Relaxed structures from a DFT study of a vacancy of W in free-standing monolayer 2H-WTe2

They can include metastable forms and reference structures, such as a clean host or a free molecule. Learned potentials proposed many of the starting structures, and made any amorphous part.

A slab (Te72W35, charge +2, net moment 2 μB), relaxed in r2SCAN+rVV10:
107
Lattice="21.2283 0 0 -10.6142 18.3843 0 0 0 20" pbc="T T F"
Te -1.754 5.171 8.093
Te 1.762 5.164 8.132
Te -7.037 14.287 8.129
Te 7.028 14.281 8.135
Te -5.273 17.341 8.129
Te 5.261 17.323 8.095
Te 7.086 2.038 8.223
Te 10.616 2.048 8.176
Te 14.155 2.033 8.213
Te 17.71 2.035 8.203
Te 3.553 2.056 8.167
Te 5.305 5.118 8.215
Te 8.847 5.11 8.196
Te 12.385 5.109 8.212
Te 15.934 5.113 8.214
Te -3.544 8.175 8.219
Te 0.006 8.178 8.235
Te 3.55 8.18 8.196
Te 7.083 8.171 8.187
Te 10.616 8.172 8.195
Te 14.152 8.172 8.175
Te -5.303 11.232 8.194
Te -1.76 11.243 8.176
Te 1.762 11.242 8.187
Te 5.307 11.225 8.196
Te 8.838 11.236 8.214
Te 12.396 11.234 8.223
Te -3.537 14.301 8.244
Te -0.001 14.292 8.177
Te 3.537 14.294 8.234
Te 10.614 14.285 8.165
Te -1.762 17.366 8.194
Te 1.764 17.37 8.219
Te -0.001 2.019 8.482
Te -8.906 17.403 8.5
Te 8.87 17.383 8.482
W 3.752 0.047 10
W 10.598 0.033 10
W 12.371 3.045 10
W 5.287 3.058 10
W 8.878 3.068 10
W 15.941 3.054 10
W 1.918 3.243 10
W -1.878 3.302 10
W -3.472 6.093 10
W -0.02 6.062 10
W 3.498 6.136 10
W 7.085 6.143 10
W 10.607 6.136 10
W 14.165 6.154 10
W -1.779 9.232 10
W 1.801 9.217 10
W 5.325 9.185 10
W 8.841 9.183 10
W 12.4 9.167 10
W 15.888 9.193 10
W -3.525 12.214 10
W 3.535 12.221 10
W -7.044 12.301 10
W -0.007 12.263 10
W 7.053 12.291 10
W 10.611 12.283 10
W 8.772 15.109 10
W 12.45 15.118 10
W -1.724 15.335 10
W 1.733 15.313 10
W -5.369 15.36 10
W 5.355 15.374 10
W -3.557 18.341 10
W 3.602 18.351 10
W 6.82 18.365 10
Te -0.001 2.019 11.517
Te -8.906 17.403 11.5
Te 8.87 17.383 11.518
Te 7.086 2.038 11.778
Te 10.616 2.048 11.825
Te 14.156 2.033 11.787
Te 17.71 2.035 11.797
Te 3.553 2.056 11.833
Te 5.305 5.118 11.786
Te 8.847 5.11 11.805
Te 12.385 5.109 11.789
Te 15.934 5.112 11.786
Te -3.544 8.175 11.782
Te 0.006 8.178 11.765
Te 3.55 8.18 11.804
Te 7.083 8.171 11.814
Te 10.616 8.173 11.805
Te 14.152 8.172 11.825
Te -5.303 11.232 11.806
Te -1.76 11.243 11.825
Te 1.762 11.242 11.813
Te 5.307 11.225 11.805
Te 8.838 11.236 11.786
Te 12.395 11.234 11.777
Te -3.537 14.301 11.757
Te -0.001 14.292 11.824
Te 3.538 14.295 11.766
Te 10.614 14.285 11.835
Te -1.762 17.366 11.807
Te 1.764 17.37 11.781
Te -1.754 5.171 11.907
Te 1.762 5.164 11.868
Te -7.037 14.287 11.871
Te 7.028 14.282 11.866
Te -5.273 17.341 11.872
Te 5.261 17.323 11.905

A slab (Te72W35, charge +2), relaxed in r2SCAN+rVV10:
107
Lattice="21.2283 0 0 -10.6142 18.3843 0 0 0 20" pbc="T T F"
Te -1.751 5.153 8.108
Te 1.753 5.154 8.109
Te -7.027 14.293 8.109
Te 7.029 14.292 8.108
Te -5.274 17.327 8.108
Te 5.277 17.326 8.109
Te 3.547 2.049 8.181
Te 7.082 2.031 8.22
Te 10.615 2.045 8.173
Te 14.149 2.031 8.222
Te 17.685 2.047 8.181
Te 5.299 5.118 8.221
Te 8.845 5.107 8.203
Te 12.385 5.107 8.202
Te 15.932 5.118 8.22
Te -3.542 8.174 8.206
Te 0.001 8.172 8.243
Te 3.545 8.175 8.207
Te 7.078 8.171 8.173
Te 10.615 8.173 8.202
Te 14.152 8.171 8.174
Te -5.306 11.231 8.206
Te -1.757 11.242 8.175
Te 1.76 11.242 8.175
Te 5.309 11.231 8.206
Te 8.833 11.239 8.222
Te 12.398 11.239 8.22
Te -3.537 14.3 8.243
Te 0.001 14.288 8.175
Te 3.539 14.3 8.244
Te 10.615 14.293 8.18
Te -1.763 17.367 8.207
Te 1.766 17.367 8.206
Te 0.001 1.989 8.499
Te -8.891 17.392 8.498
Te 8.894 17.391 8.497
W 3.786 0.024 10
W 10.617 0.033 10
W 17.447 0.022 10
W 5.289 3.054 10
W 8.873 3.054 10
W 12.357 3.055 10
W 15.944 3.054 10
W 1.912 3.267 10
W 19.318 3.267 10
W 0.001 6.044 10
W -3.469 6.111 10
W 3.471 6.112 10
W 10.616 6.129 10
W 7.081 6.158 10
W 14.15 6.156 10
W -1.795 9.231 10
W 1.797 9.231 10
W 5.337 9.178 10
W 8.824 9.174 10
W 12.406 9.177 10
W 15.895 9.177 10
W -3.518 12.215 10
W 3.521 12.215 10
W -7.056 12.325 10
W 0.002 12.257 10
W 7.057 12.325 10
W 10.618 12.281 10
W 8.742 15.099 10
W 12.487 15.098 10
W -1.722 15.326 10
W 1.724 15.327 10
W -5.379 15.364 10
W 5.382 15.364 10
W -3.585 18.336 10
W 3.588 18.334 10
Te 0.001 1.991 11.503
Te -8.889 17.391 11.502
Te 8.893 17.39 11.505
Te 3.547 2.048 11.819
Te 7.082 2.031 11.779
Te 10.615 2.045 11.826
Te 14.149 2.031 11.778
Te 17.685 2.047 11.819
Te 5.299 5.118 11.779
Te 8.846 5.107 11.796
Te 12.385 5.108 11.797
Te 15.932 5.118 11.779
Te -3.542 8.174 11.793
Te 0.001 8.172 11.756
Te 3.545 8.175 11.793
Te 7.078 8.171 11.827
Te 10.616 8.173 11.797
Te 14.152 8.171 11.826
Te -5.306 11.231 11.793
Te -1.757 11.242 11.824
Te 1.76 11.242 11.825
Te 5.309 11.23 11.794
Te 8.834 11.239 11.778
Te 12.398 11.239 11.779
Te -3.537 14.3 11.756
Te 0.001 14.288 11.824
Te 3.539 14.3 11.756
Te 10.615 14.292 11.819
Te -1.763 17.367 11.793
Te 1.766 17.367 11.794
Te -1.751 5.154 11.892
Te 1.753 5.154 11.891
Te -7.027 14.292 11.891
Te 7.029 14.292 11.892
Te -5.274 17.326 11.891
Te 5.277 17.326 11.892

A slab (Te72W35, charge +2, net moment 4 μB), relaxed in r2SCAN+rVV10:
107
Lattice="21.2283 0 0 -10.6142 18.3843 0 0 0 20" pbc="T T F"
Te -1.763 5.16 8.126
Te 1.763 5.161 8.131
Te -7.03 14.279 8.115
Te 7.032 14.283 8.116
Te -5.268 17.329 8.13
Te 5.272 17.331 8.126
Te 3.541 2.048 8.177
Te 7.075 2.037 8.223
Te 10.614 2.041 8.189
Te 14.154 2.036 8.227
Te 17.688 2.048 8.18
Te 5.299 5.113 8.205
Te 8.842 5.107 8.193
Te 12.385 5.107 8.194
Te 15.93 5.113 8.202
Te -3.539 8.176 8.199
Te 0.001 8.175 8.222
Te 3.54 8.178 8.195
Te 7.075 8.168 8.192
Te 10.615 8.164 8.198
Te 14.151 8.166 8.193
Te -5.307 11.227 8.2
Te -1.765 11.237 8.186
Te 1.764 11.238 8.187
Te 5.308 11.227 8.197
Te 8.835 11.237 8.218
Te 12.395 11.236 8.212
Te -3.535 14.303 8.236
Te 0 14.294 8.187
Te 3.537 14.303 8.241
Te 10.615 14.288 8.185
Te -1.76 17.367 8.188
Te 1.761 17.368 8.188
Te -0.001 1.992 8.484
Te -8.888 17.383 8.486
Te 8.891 17.386 8.481
W 3.753 0.023 10
W 10.613 0.002 10
W 17.477 0.021 10
W 5.278 3.064 10
W 8.867 3.071 10
W 12.36 3.072 10
W 15.951 3.07 10
W 1.891 3.242 9.999
W 19.339 3.247 10
W -3.505 6.128 10
W -0.004 6.087 10
W 3.507 6.136 10
W 7.077 6.133 10
W 10.612 6.118 10
W 14.154 6.128 10
W -1.78 9.211 10
W 1.785 9.211 10
W 5.311 9.185 10
W 8.841 9.176 10
W 12.386 9.183 10
W 15.915 9.183 10
W -3.531 12.228 10
W 3.535 12.222 10
W -7.054 12.302 10
W -0.002 12.254 10
W 7.047 12.307 10
W 10.62 12.267 10
W 8.747 15.119 10
W 12.486 15.114 10
W -5.367 15.34 10
W -1.733 15.344 10
W 1.731 15.347 10
W 5.371 15.348 10
W -3.547 18.334 10
W 3.555 18.328 10
Te -0.001 1.992 11.514
Te -8.889 17.383 11.514
Te 8.891 17.386 11.519
Te 3.541 2.047 11.822
Te 7.075 2.037 11.776
Te 10.614 2.041 11.811
Te 14.154 2.036 11.773
Te 17.688 2.048 11.82
Te 5.299 5.113 11.794
Te 8.842 5.107 11.806
Te 12.385 5.107 11.805
Te 15.93 5.113 11.798
Te -3.539 8.176 11.801
Te 0.001 8.175 11.777
Te 3.54 8.178 11.805
Te 7.075 8.168 11.808
Te 10.615 8.164 11.802
Te 14.151 8.166 11.807
Te -5.306 11.227 11.8
Te -1.765 11.237 11.814
Te 1.764 11.238 11.813
Te 5.308 11.227 11.803
Te 8.835 11.237 11.782
Te 12.395 11.236 11.788
Te -3.535 14.303 11.764
Te 0 14.293 11.812
Te 3.537 14.303 11.759
Te 10.615 14.288 11.815
Te -1.76 17.367 11.812
Te 1.761 17.368 11.812
Te -1.763 5.161 11.873
Te 1.762 5.161 11.868
Te -7.029 14.278 11.885
Te 7.032 14.282 11.884
Te -5.269 17.329 11.869
Te 5.273 17.331 11.874

A slab (Te72W35), relaxed in r2SCAN+rVV10:
107
Lattice="21.2283 0 0 -10.6142 18.3843 0 0 0 20" pbc="T T F"
Te 7 14.25 8.127
Te 8.604 17.222 8.059
Te 5.219 17.319 8.121
Te 14.181 2.037 8.222
Te 3.602 2.079 8.152
Te 10.637 2.052 8.222
Te -1.731 5.106 8.189
Te 1.78 5.103 8.246
Te 8.877 5.125 8.209
Te 12.416 5.116 8.246
Te 3.542 8.173 8.21
Te 7.096 8.186 8.223
Te 10.639 8.194 8.246
Te 14.17 8.181 8.228
Te -1.781 11.23 8.226
Te 1.746 11.223 8.224
Te 5.296 11.216 8.225
Te 8.856 11.261 8.224
Te -7.066 14.336 8.198
Te -0.024 14.287 8.224
Te 3.502 14.278 8.219
Te -5.311 17.377 8.247
Te -1.768 17.366 8.211
Te 1.746 17.363 8.225
Te 17.761 2.01 8.256
Te 7.109 2.053 8.251
Te 5.332 5.13 8.252
Te 15.958 5.099 8.256
Te -3.529 8.156 8.273
Te 0.007 8.158 8.269
Te -5.318 11.253 8.273
Te 12.393 11.27 8.261
Te -3.55 14.313 8.27
Te 10.618 14.368 8.254
Te 0.067 1.874 8.51
Te -8.975 17.504 8.512
W 10.597 0.008 10.022
W 12.415 3.05 10.025
W 15.949 3.038 10.031
W 5.306 3.063 10.029
W 8.892 3.101 10.023
W 7.131 6.15 10.024
W 10.626 6.135 10.029
W 3.54 6.169 10.033
W 14.186 6.153 10.042
W -1.763 9.215 10.048
W 1.802 9.194 10.035
W 5.305 9.175 10.022
W 8.849 9.225 10.027
W 12.421 9.206 10.043
W -0.02 12.246 10.033
W 3.518 12.236 10.016
W -3.518 12.252 10.049
W 7.063 12.269 10.017
W 10.603 12.293 10.036
W 8.68 15.193 9.982
W -1.754 15.349 10.035
W 1.741 15.314 10.016
W 5.303 15.321 9.984
W 6.886 18.288 9.971
W -3.504 18.367 10.033
W 3.545 18.365 10.016
W 3.663 0.177 10.062
W 1.989 3.09 10.06
W -1.726 3.16 10.051
W -3.47 6.079 10.053
W -0.02 6.086 10.053
W 15.907 9.186 10.051
W -7.085 12.339 10.056
W -8.762 15.307 10.055
W -5.356 15.329 10.055
Te 8.861 17.367 11.49
Te 0.13 1.963 11.715
Te -8.858 17.525 11.716
Te 10.638 2.05 11.824
Te 14.176 2.023 11.824
Te 17.752 1.967 11.781
Te 7.118 2.061 11.804
Te 5.343 5.135 11.803
Te 8.873 5.123 11.841
Te 12.406 5.107 11.818
Te 15.951 5.083 11.828
Te -3.527 8.158 11.831
Te 0.018 8.167 11.822
Te 3.553 8.18 11.849
Te 7.093 8.187 11.825
Te 10.626 8.189 11.819
Te 1.761 11.235 11.831
Te 5.298 11.224 11.811
Te -5.313 11.252 11.834
Te 8.838 11.262 11.827
Te 12.378 11.269 11.831
Te -3.535 14.318 11.823
Te -0.005 14.294 11.831
Te 3.52 14.289 11.792
Te 10.579 14.379 11.799
Te -1.755 17.373 11.849
Te 1.756 17.361 11.809
Te 3.644 2.104 11.941
Te -1.73 5.097 11.923
Te 1.8 5.122 11.853
Te 14.162 8.175 11.864
Te -1.766 11.238 11.862
Te -7.072 14.342 11.92
Te 6.993 14.266 11.851
Te 5.241 17.309 11.852
Te -5.282 17.386 11.854

A slab (Te72W35, net moment 2 μB), relaxed in r2SCAN+rVV10:
107
Lattice="21.2283 0 0 -10.6142 18.3843 0 0 0 20" pbc="T T F"
Te 3.606 2.076 8.13
Te -1.738 5.121 8.123
Te 5.23 17.316 8.117
Te 7.106 2.047 8.223
Te 10.63 2.046 8.19
Te 14.168 2.027 8.203
Te 17.737 2.004 8.246
Te 1.78 5.119 8.183
Te 5.327 5.125 8.215
Te 8.866 5.117 8.189
Te 12.403 5.107 8.215
Te 15.948 5.095 8.206
Te -3.532 8.16 8.22
Te 0.01 8.164 8.219
Te 3.547 8.175 8.186
Te 7.089 8.181 8.2
Te 10.627 8.182 8.201
Te 14.162 8.173 8.186
Te -5.308 11.243 8.201
Te -1.77 11.233 8.184
Te 1.757 11.229 8.197
Te 5.299 11.222 8.194
Te 8.846 11.252 8.209
Te 12.391 11.251 8.215
Te -7.07 14.325 8.163
Te -3.542 14.307 8.227
Te -0.011 14.288 8.188
Te 3.517 14.282 8.217
Te 7.015 14.275 8.163
Te 10.61 14.328 8.191
Te -5.284 17.37 8.171
Te -1.761 17.362 8.185
Te 1.751 17.359 8.213
Te 8.777 17.333 8.331
Te 0.068 1.929 8.403
Te -8.887 17.482 8.381
W 10.596 0.013 9.999
W 3.685 0.12 9.997
W 12.397 3.044 9.999
W 1.951 3.113 9.998
W 5.305 3.065 9.998
W 8.889 3.087 9.998
W 15.931 3.053 9.999
W -1.742 3.196 9.998
W -3.477 6.082 9.998
W -0.02 6.087 9.998
W 7.112 6.141 9.998
W 10.62 6.138 9.998
W 14.184 6.144 9.998
W 3.533 6.155 9.998
W -1.763 9.211 9.998
W 1.795 9.193 9.998
W 5.307 9.187 9.998
W 8.855 9.204 9.999
W 12.404 9.188 9.998
W 15.906 9.195 9.998
W -3.528 12.237 9.998
W 3.529 12.228 9.999
W -7.062 12.301 9.998
W -0.016 12.253 9.999
W 7.047 12.263 9.999
W 10.616 12.293 9.999
W 8.765 15.187 10.001
W -8.814 15.276 9.998
W -5.344 15.348 9.998
W -1.745 15.336 9.999
W 1.737 15.305 9.999
W 5.297 15.344 10
W 6.872 18.284 10
W -3.518 18.353 9.998
W 3.557 18.353 10
Te 0.069 1.927 11.591
Te -8.889 17.482 11.614
Te 8.775 17.332 11.672
Te 7.106 2.048 11.773
Te 10.63 2.047 11.808
Te 14.167 2.028 11.795
Te 17.737 2.006 11.753
Te 1.78 5.119 11.813
Te 5.327 5.125 11.781
Te 8.866 5.117 11.808
Te 12.403 5.107 11.782
Te 15.948 5.096 11.791
Te -3.532 8.16 11.776
Te 0.01 8.163 11.777
Te 3.547 8.174 11.81
Te 7.089 8.18 11.797
Te 10.627 8.181 11.796
Te 14.162 8.173 11.811
Te -5.308 11.243 11.796
Te -1.77 11.233 11.812
Te 1.756 11.229 11.8
Te 5.298 11.221 11.803
Te 8.846 11.251 11.788
Te 12.392 11.251 11.782
Te -7.069 14.326 11.833
Te -3.542 14.307 11.77
Te -0.011 14.287 11.81
Te 3.517 14.281 11.782
Te 7.014 14.273 11.837
Te 10.612 14.327 11.808
Te -5.286 17.37 11.825
Te -1.762 17.362 11.812
Te 1.751 17.359 11.786
Te 3.606 2.076 11.865
Te -1.738 5.121 11.873
Te 5.229 17.316 11.883

A slab (Te72W35, net moment 4 μB), relaxed in r2SCAN+rVV10:
107
Lattice="21.2283 0 0 -10.6142 18.3843 0 0 0 20" pbc="T T F"
Te 1.777 5.178 8.136
Te -7.041 14.294 8.131
Te 7.021 14.261 8.136
Te -5.282 17.338 8.13
Te 7.079 2.036 8.213
Te 10.622 2.045 8.193
Te 14.166 2.032 8.213
Te 17.722 2.027 8.204
Te 3.535 2.056 8.209
Te -1.752 5.149 8.16
Te 5.308 5.119 8.211
Te 8.851 5.105 8.205
Te 12.394 5.103 8.203
Te 15.94 5.104 8.213
Te -3.538 8.18 8.198
Te 0 8.186 8.223
Te 3.545 8.187 8.2
Te 7.082 8.17 8.19
Te 10.621 8.171 8.205
Te 14.157 8.166 8.193
Te -5.308 11.232 8.204
Te -1.766 11.243 8.189
Te 1.76 11.242 8.19
Te 5.299 11.225 8.2
Te 8.838 11.232 8.21
Te 12.393 11.24 8.212
Te -3.543 14.304 8.231
Te -0.005 14.296 8.189
Te 3.527 14.295 8.223
Te 10.602 14.299 8.209
Te 5.28 17.33 8.16
Te -1.765 17.369 8.205
Te 1.762 17.362 8.198
Te 8.855 17.323 8.35
Te 0.044 2.054 8.353
Te -8.941 17.423 8.467
W 3.722 0 10
W 10.619 0.012 10
W 15.95 3.05 10
W 5.308 3.07 10
W 8.86 3.057 10
W 12.385 3.058 10
W -1.808 3.182 10
W 1.845 3.248 10
W -3.504 6.141 10
W 0.018 6.109 10
W 3.515 6.147 10
W 7.083 6.142 10
W 10.624 6.125 10
W 14.16 6.133 10
W -1.786 9.218 10
W 1.785 9.218 10
W 5.322 9.186 10
W 8.839 9.183 10
W 12.399 9.187 10
W 15.915 9.185 10
W -3.532 12.235 10
W 3.525 12.233 10
W -7.06 12.299 10
W -0.003 12.26 10
W 7.05 12.271 10
W 10.612 12.256 10
W -8.753 15.167 10
W 8.726 15.169 10
W -1.746 15.329 10
W 1.74 15.325 10
W 5.335 15.317 10
W -5.357 15.352 10
W -3.565 18.352 10
W 3.545 18.352 10
W 6.956 18.362 10
Te -8.942 17.423 11.532
Te 0.044 2.055 11.648
Te 8.855 17.323 11.65
Te 7.079 2.036 11.787
Te 10.622 2.045 11.807
Te 14.166 2.032 11.787
Te 17.721 2.027 11.796
Te 3.535 2.056 11.791
Te -1.752 5.149 11.841
Te 5.308 5.119 11.79
Te 8.851 5.105 11.795
Te 12.394 5.103 11.797
Te 15.94 5.104 11.787
Te -3.538 8.18 11.802
Te 0 8.186 11.777
Te 3.545 8.187 11.8
Te 7.082 8.17 11.81
Te 10.621 8.171 11.795
Te 14.157 8.166 11.807
Te -5.309 11.232 11.796
Te -1.766 11.244 11.811
Te 1.76 11.242 11.811
Te 5.299 11.225 11.8
Te 8.838 11.232 11.789
Te 12.393 11.24 11.788
Te -3.543 14.304 11.769
Te -0.005 14.296 11.811
Te 3.527 14.295 11.777
Te 10.603 14.299 11.791
Te 5.28 17.33 11.84
Te -1.765 17.369 11.796
Te 1.762 17.362 11.802
Te 1.777 5.178 11.864
Te -7.041 14.294 11.869
Te 7.021 14.261 11.864
Te -5.282 17.338 11.87

A slab (Te72W35, net moment 6 μB), relaxed in r2SCAN+rVV10:
107
Lattice="21.2283 0 0 -10.6142 18.3843 0 0 0 20" pbc="T T F"
Te -1.769 5.174 8.141
Te 1.77 5.175 8.141
Te -7.017 14.265 8.139
Te 7.017 14.266 8.137
Te -5.247 17.332 8.139
Te 5.249 17.33 8.139
Te 3.535 2.044 8.204
Te 7.079 2.036 8.215
Te 10.615 2.046 8.192
Te 14.151 2.034 8.215
Te 17.694 2.041 8.204
Te 5.301 5.116 8.214
Te 8.845 5.108 8.202
Te 12.385 5.107 8.203
Te 15.929 5.113 8.216
Te -3.544 8.186 8.198
Te 0 8.184 8.228
Te 3.544 8.187 8.197
Te 7.079 8.171 8.192
Te 10.615 8.173 8.202
Te 14.151 8.169 8.192
Te -5.297 11.223 8.198
Te -1.762 11.24 8.187
Te 1.76 11.241 8.187
Te 5.297 11.225 8.197
Te 8.837 11.238 8.213
Te 12.394 11.237 8.214
Te -3.528 14.294 8.228
Te -0.002 14.291 8.187
Te 3.525 14.293 8.226
Te 10.614 14.302 8.201
Te -1.753 17.362 8.197
Te 1.754 17.362 8.198
Te 0 2.079 8.404
Te -8.806 17.341 8.394
Te 8.814 17.344 8.4
W 10.614 0.013 10
W 5.298 3.062 10
W 8.857 3.063 10
W 12.373 3.061 10.001
W 15.931 3.058 10.001
W -1.86 3.244 10.003
W 1.86 3.246 10.002
W 0 6.101 10.001
W 7.08 6.141 10
W 10.615 6.129 10
W 14.15 6.14 10.001
W -3.508 6.152 10.002
W 3.509 6.154 10
W -1.789 9.22 10.001
W 1.789 9.22 10
W 5.318 9.189 9.999
W 8.838 9.185 9.999
W 12.392 9.184 10
W 15.911 9.186 10.001
W -3.525 12.227 10.001
W 3.524 12.227 9.999
W -7.04 12.272 10
W -0.001 12.257 10
W 7.041 12.273 9.999
W 10.615 12.267 9.999
W -8.735 15.151 9.998
W 8.735 15.151 9.999
W -5.332 15.338 10
W -1.737 15.326 10
W 1.735 15.324 10
W 5.33 15.334 9.999
W -3.533 18.348 10
W 3.535 18.346 10
W -6.873 18.375 9.999
W 6.876 18.372 10
Te 0 2.086 11.607
Te -8.814 17.345 11.595
Te 8.81 17.341 11.603
Te 3.536 2.042 11.798
Te 7.079 2.036 11.785
Te 10.615 2.046 11.808
Te 14.15 2.033 11.786
Te 17.693 2.04 11.799
Te 5.301 5.116 11.786
Te 8.845 5.108 11.797
Te 12.384 5.107 11.797
Te 15.928 5.113 11.787
Te -3.544 8.186 11.804
Te 0 8.185 11.773
Te 3.545 8.188 11.803
Te 7.079 8.171 11.807
Te 10.615 8.173 11.797
Te 14.15 8.17 11.809
Te -5.298 11.223 11.803
Te -1.762 11.241 11.814
Te 1.76 11.241 11.813
Te 5.297 11.225 11.802
Te 8.837 11.239 11.785
Te 12.393 11.238 11.785
Te -3.528 14.294 11.773
Te -0.001 14.291 11.814
Te 3.526 14.293 11.773
Te 10.614 14.302 11.796
Te -1.753 17.363 11.803
Te 1.754 17.361 11.802
Te -1.77 5.175 11.863
Te 1.771 5.177 11.862
Te -7.018 14.267 11.86
Te 7.018 14.265 11.859
Te -5.248 17.332 11.861
Te 5.249 17.329 11.861

A slab (Te72W35, charge +1, net moment 1 μB), relaxed in r2SCAN+rVV10:
107
Lattice="21.2283 0 0 -10.6142 18.3843 0 0 0 20" pbc="T T F"
Te -1.747 5.156 8.131
Te 1.779 5.171 8.15
Te -7.068 14.313 8.146
Te 7.014 14.258 8.148
Te 5.256 17.318 8.125
Te -5.296 17.357 8.14
Te 7.094 2.042 8.218
Te 10.629 2.047 8.183
Te 14.175 2.029 8.207
Te 17.754 2.005 8.238
Te 3.566 2.07 8.174
Te 5.318 5.123 8.209
Te 8.86 5.109 8.198
Te 12.402 5.102 8.214
Te 15.948 5.097 8.206
Te -3.54 8.177 8.215
Te 0.004 8.184 8.222
Te 3.549 8.185 8.195
Te 7.087 8.17 8.191
Te 10.624 8.169 8.198
Te 14.16 8.165 8.185
Te -5.314 11.241 8.199
Te -1.771 11.246 8.184
Te 1.755 11.241 8.193
Te 5.298 11.219 8.194
Te 8.838 11.229 8.211
Te 12.393 11.235 8.218
Te -3.554 14.311 8.238
Te -0.012 14.296 8.183
Te 3.522 14.288 8.224
Te 10.6 14.285 8.18
Te -1.77 17.37 8.198
Te 1.759 17.364 8.213
Te 8.814 17.295 8.342
Te 0.063 2.052 8.359
Te -8.959 17.459 8.461
W 10.602 0.026 10
W 3.703 0.056 10
W 12.392 3.04 10
W 5.308 3.071 10
W 8.882 3.067 10
W 15.949 3.051 10
W -1.752 3.225 10
W 1.906 3.218 10
W -3.491 6.107 10
W -0.004 6.101 10
W 3.525 6.149 10
W 7.094 6.139 10
W 10.621 6.132 10
W 14.183 6.138 10
W -1.775 9.225 10
W 1.789 9.212 10
W 5.322 9.186 10
W 8.848 9.18 10
W 12.402 9.172 10
W 15.898 9.197 10
W -3.537 12.231 10
W 3.529 12.225 10
W -7.063 12.306 10
W -0.014 12.265 10
W 7.046 12.261 10
W 10.61 12.268 10
W 8.759 15.136 10
W 12.414 15.187 10
W -1.744 15.336 10
W 1.732 15.312 10
W 5.323 15.34 10
W -5.375 15.369 10
W 6.913 18.289 10
W -3.561 18.355 10
W 3.573 18.354 10
Te -8.959 17.459 11.539
Te 0.064 2.052 11.641
Te 8.814 17.295 11.658
Te 7.094 2.042 11.782
Te 10.629 2.047 11.817
Te 14.175 2.029 11.793
Te 17.754 2.005 11.761
Te 3.566 2.071 11.826
Te 5.318 5.123 11.791
Te 8.859 5.109 11.802
Te 12.402 5.101 11.787
Te 15.948 5.097 11.794
Te 1.779 5.171 11.85
Te -3.54 8.176 11.785
Te 0.004 8.184 11.778
Te 3.549 8.185 11.804
Te 7.086 8.17 11.809
Te 10.624 8.169 11.803
Te 14.16 8.165 11.816
Te -5.314 11.241 11.802
Te -1.771 11.246 11.817
Te 1.755 11.241 11.808
Te 5.298 11.219 11.806
Te 8.838 11.229 11.789
Te 12.393 11.235 11.782
Te -3.554 14.311 11.762
Te -0.012 14.296 11.817
Te 3.522 14.288 11.777
Te 10.6 14.285 11.82
Te -1.77 17.37 11.802
Te 1.759 17.364 11.787
Te -1.747 5.156 11.869
Te -7.068 14.313 11.855
Te 7.014 14.258 11.853
Te 5.256 17.318 11.875
Te -5.296 17.357 11.86

A slab (Te72W35, charge +1, net moment 3 μB), relaxed in r2SCAN+rVV10:
107
Lattice="21.2283 0 0 -10.6142 18.3843 0 0 0 20" pbc="T T F"
Te -1.748 5.165 8.133
Te -7.064 14.303 8.143
Te 7.021 14.254 8.144
Te 5.272 17.321 8.129
Te -5.305 17.355 8.146
Te 7.089 2.04 8.217
Te 10.628 2.044 8.185
Te 14.178 2.029 8.207
Te 17.758 2.008 8.233
Te 3.555 2.068 8.179
Te 5.316 5.12 8.212
Te 8.858 5.105 8.198
Te 12.402 5.099 8.211
Te 15.949 5.096 8.208
Te 1.78 5.178 8.151
Te -3.539 8.178 8.213
Te 0.005 8.188 8.224
Te 3.55 8.188 8.194
Te 7.087 8.167 8.19
Te 10.625 8.164 8.198
Te 14.161 8.162 8.185
Te -5.312 11.237 8.2
Te -1.77 11.247 8.185
Te 1.758 11.243 8.191
Te 5.301 11.219 8.193
Te 8.84 11.222 8.21
Te 12.396 11.227 8.216
Te -3.552 14.309 8.235
Te -0.009 14.296 8.183
Te 3.528 14.289 8.222
Te 10.605 14.272 8.174
Te -1.772 17.37 8.199
Te 1.764 17.364 8.21
Te 8.841 17.29 8.338
Te 0.058 2.077 8.36
Te -8.978 17.441 8.464
W 10.606 0.021 9.999
W 3.684 0.052 10.002
W 12.394 3.04 9.999
W 15.955 3.047 10
W 5.304 3.065 10.002
W 8.876 3.063 10
W -1.761 3.234 10.002
W 1.899 3.23 10.005
W -3.49 6.113 10.001
W -0.002 6.104 10.002
W 7.094 6.138 10
W 10.623 6.125 10
W 14.18 6.135 10
W 3.526 6.155 10.001
W -1.777 9.226 10.001
W 1.793 9.216 10
W 5.324 9.185 10
W 8.848 9.175 9.999
W 12.402 9.169 10
W 15.901 9.192 10.001
W -3.536 12.233 10
W 3.532 12.227 9.999
W -7.063 12.298 10
W -0.01 12.265 10
W 7.05 12.258 9.998
W 10.614 12.26 9.998
W 8.769 15.129 9.994
W 12.416 15.17 9.998
W -1.745 15.334 10
W 1.737 15.314 9.999
W 5.332 15.338 9.997
W -5.373 15.36 10
W 6.939 18.297 9.997
W -3.565 18.355 10
W 3.578 18.355 9.998
Te -8.978 17.441 11.536
Te 8.85 17.3 11.641
Te 0.061 2.092 11.661
Te 7.09 2.039 11.784
Te 10.628 2.043 11.814
Te 14.178 2.027 11.791
Te 17.757 2.006 11.766
Te 3.558 2.068 11.827
Te 5.317 5.121 11.79
Te 8.859 5.105 11.802
Te 12.402 5.098 11.788
Te 15.949 5.095 11.793
Te -3.539 8.179 11.789
Te 0.006 8.189 11.778
Te 3.551 8.189 11.806
Te 7.087 8.167 11.809
Te 10.624 8.164 11.802
Te 14.16 8.162 11.815
Te -5.312 11.238 11.801
Te -1.769 11.248 11.816
Te 1.759 11.244 11.808
Te 5.301 11.22 11.805
Te 8.84 11.224 11.788
Te 12.394 11.228 11.783
Te -3.552 14.31 11.765
Te -0.008 14.297 11.815
Te 3.529 14.29 11.774
Te 7.023 14.258 11.849
Te 10.602 14.274 11.82
Te -1.771 17.37 11.8
Te 1.765 17.364 11.787
Te -1.749 5.165 11.871
Te 1.782 5.182 11.855
Te -7.066 14.304 11.856
Te 5.272 17.32 11.865
Te -5.304 17.354 11.856
